Relaxed crystal structures

RbNaMgO2 (C2/c), relaxed in r2SCAN:
{"group": "C2/c", "cell": {"a": 6.739, "b": 10.092, "c": 5.498, "beta": 122.23}, "sites": [["Rb", "4e", 0, 0.1262, 0.25], ["Na", "4e", 0, 0.7697, 0.25], ["Mg", "4e", 0, 0.4937, 0.25], ["O", "8f", 0.1715, 0.3946, 0.1069]]}

Na6Si2O7 (C2), relaxed in r2SCAN:
{"group": "C2", "cell": {"a": 10.382, "b": 5.307, "c": 7.242, "beta": 107.66}, "sites": [["Na", "4c", 0.3342, 0.75, 0.342], ["Na", "4c", 0.874, 0.7607, 0.0451], ["Na", "4c", 0.1325, 0.7222, 0.5322], ["Si", "4c", 0.0946, 0.2853, 0.2067], ["O", "2a", 0, 0.1431, 0], ["O", "4c", 0.221, 0.4314, 0.1669], ["O", "4c", 0.9987, 0.4803, 0.2795], ["O", "4c", 0.1519, 0.0573, 0.3604]]}

Na5LiSi2O7 (P1), relaxed in r2SCAN:
{"group": "P1", "cell": {"a": 5.399, "b": 6.517, "c": 5.624, "alpha": 77.93, "beta": 101.34, "gamma": 80.59}, "sites": [["Na", "1a", 0.188, 0.267, 0.33], ["Na", "1a", 0.6805, 0.8313, 0.6539], ["Na", "1a", 0.1862, 0.0202, 0.8691], ["Li", "1a", 0.1341, 0.5226, 0.8045], ["Na", "1a", 0.7258, 0.0575, 0.2128], ["Na", "1a", 0.7086, 0.5533, 0.1901], ["Si", "1a", 0.2414, 0.7154, 0.3446], ["Si", "1a", 0.6882, 0.3062, 0.7053], ["O", "1a", 0.4633, 0.5346, 0.58], ["O", "1a", 0.2334, 0.6313, 0.0904], ["O", "1a", 0.3425, 0.9365, 0.3099], ["O", "1a", -0.0221, 0.7189, 0.4423], ["O", "1a", 0.5397, 0.121, 0.8043], ["O", "1a", 0.8895, 0.3559, 0.9305], ["O", "1a", 0.8348, 0.2387, 0.5001]]}

Na6Si2O7 (P1), relaxed in r2SCAN:
{"group": "P1", "cell": {"a": 5.333, "b": 5.554, "c": 7.189, "alpha": 75.51, "beta": 96.59, "gamma": 71.41}, "sites": [["Na", "1a", 0.375, 0.625, 0.75], ["Na", "1a", 0.0514, 0.2763, 0.4013], ["Na", "1a", 0.8102, 0.6919, 0.0216], ["Na", "1a", 0.6256, 0.1514, 0.1612], ["Na", "1a", 0.5648, 0.178, 0.592], ["Na", "1a", 0.8682, 0.688, 0.5618], ["Si", "1a", 0.3421, 0.7561, 0.2811], ["Si", "1a", 0.0707, 0.1348, 0.8602], ["O", "1a", 0.3322, 0.9509, 0.0551], ["O", "1a", 0.4235, 0.905, 0.4354], ["O", "1a", 0.0445, 0.7402, 0.2845], ["O", "1a", 0.5836, 0.4717, 0.3158], ["O", "1a", 0.2029, 0.3015, 0.7096], ["O", "1a", 0.9789, 0.9242, 0.772], ["O", "1a", 0.8155, 0.3368, 0.9164]]}

Na6Si2O7 (P1), relaxed in LDA:
{"group": "P1", "cell": {"a": 5.242, "b": 5.477, "c": 7.107, "alpha": 75.32, "beta": 96.27, "gamma": 71.43}, "sites": [["Na", "1a", 0.375, 0.625, 0.75], ["Na", "1a", 0.0523, 0.2821, 0.3996], ["Na", "1a", 0.8061, 0.6941, 0.0208], ["Na", "1a", 0.6283, 0.1508, 0.163], ["Na", "1a", 0.5666, 0.1763, 0.5928], ["Na", "1a", 0.8675, 0.6916, 0.5621], ["Si", "1a", 0.3414, 0.7562, 0.2819], ["Si", "1a", 0.0699, 0.1367, 0.8599], ["O", "1a", 0.3364, 0.9533, 0.0549], ["O", "1a", 0.4219, 0.9057, 0.4384], ["O", "1a", 0.0379, 0.7429, 0.2824], ["O", "1a", 0.5851, 0.4681, 0.3171], ["O", "1a", 0.2018, 0.3062, 0.7057], ["O", "1a", 0.9783, 0.9214, 0.7737], ["O", "1a", 0.8111, 0.3406, 0.917]]}

Na6Si2O7 (P1), relaxed in LDA:
{"group": "P1", "cell": {"a": 5.451, "b": 6.346, "c": 5.696, "alpha": 79.58, "beta": 102.74, "gamma": 79.33}, "sites": [["Na", "1a", 0.188, 0.267, 0.33], ["Na", "1a", 0.7011, 0.8695, 0.6203], ["Na", "1a", 0.2032, 0.9962, 0.8547], ["Na", "1a", 0.1771, 0.4714, 0.7899], ["Na", "1a", 0.7171, 0.0836, 0.1896], ["Na", "1a", 0.7261, 0.5621, 0.201], ["Si", "1a", 0.2694, 0.7312, 0.3363], ["Si", "1a", 0.6891, 0.3207, 0.7082], ["O", "1a", 0.5039, 0.5756, 0.5862], ["O", "1a", 0.2719, 0.6093, 0.1111], ["O", "1a", 0.3699, 0.9531, 0.2749], ["O", "1a", 0.0016, 0.75, 0.419], ["O", "1a", 0.4959, 0.1616, 0.759], ["O", "1a", 0.8777, 0.3355, 0.9627], ["O", "1a", 0.8533, 0.2402, 0.5225]]}

Na2MgSiO4 (Pc), relaxed in r2SCAN:
{"group": "Pn", "cell": {"a": 6.986, "b": 5.49, "c": 5.247, "beta": 90.16}, "sites": [["Na", "2a", 0.5, 0.1703, 0], ["Na", "2a", 0.7553, 0.6839, 0.0037], ["Mg", "2a", 0.2494, 0.6853, 0.0145], ["Si", "2a", 0.0021, 0.1864, 0.0191], ["O", "2a", 0.9729, 0.2123, 0.3272], ["O", "2a", 0.0321, 0.8983, 0.9449], ["O", "2a", 0.1928, 0.3435, 0.9383], ["O", "2a", 0.8096, 0.2893, 0.8768]]}

Na6Si2O7 (P-1), relaxed in r2SCAN:
{"group": "P-1", "cell": {"a": 5.607, "b": 6.608, "c": 10.812, "alpha": 100.5, "beta": 103.84, "gamma": 99.81}, "sites": [["Na", "2i", 0.1348, 0.4902, 0.3736], ["Na", "2i", 0.1589, 0.9815, 0.3812], ["Na", "2i", 0.1941, 0.9471, 0.8858], ["Na", "2i", 0.2079, 0.4321, 0.9085], ["Na", "2i", 0.3457, 0.7743, 0.1374], ["Na", "2i", 0.355, 0.8532, 0.6121], ["Si", "2i", 0.3103, 0.2992, 0.6319], ["Si", "2i", 0.3601, 0.2968, 0.1608], ["O", "2i", 0.0603, 0.2708, 0.5124], ["O", "2i", 0.144, 0.4309, 0.131], ["O", "2i", 0.2457, 0.1718, 0.74], ["O", "2i", 0.2527, 0.0844, 0.2032], ["O", "2i", 0.3993, 0.5595, 0.7074], ["O", "2i", 0.4638, 0.7776, 0.4181], ["O", "2i", 0.4857, 0.2511, 0.0409]]}

Na6Si2O7 (P-1), relaxed in r2SCAN:
{"group": "P-1", "cell": {"a": 11.281, "b": 5.495, "c": 6.537, "alpha": 78.96, "beta": 100.45, "gamma": 73.59}, "sites": [["Na", "2i", 0.3198, 0.7668, 0.6358], ["Na", "2i", 0.1585, 0.3079, 0.243], ["Na", "2i", 0.1024, 0.7684, 0.9279], ["Na", "2i", 0.4061, 0.3066, 0.0258], ["Na", "2i", 0.4126, 0.2861, 0.5054], ["Na", "2i", 0.0868, 0.7639, 0.4271], ["Si", "2i", 0.3508, 0.793, 0.1901], ["Si", "2i", 0.1691, 0.2197, 0.7792], ["O", "2i", 0.3007, -0.042, 0.9268], ["O", "2i", 0.37, 1.0061, 0.3225], ["O", "2i", 0.2475, 0.6592, 0.257], ["O", "2i", 0.4856, 0.5647, 0.2238], ["O", "2i", 0.2157, 0.4734, 0.7485], ["O", "2i", 0.1257, 1.1309, 0.5612], ["O", "2i", 0.059, 0.2451, 0.9104]]}
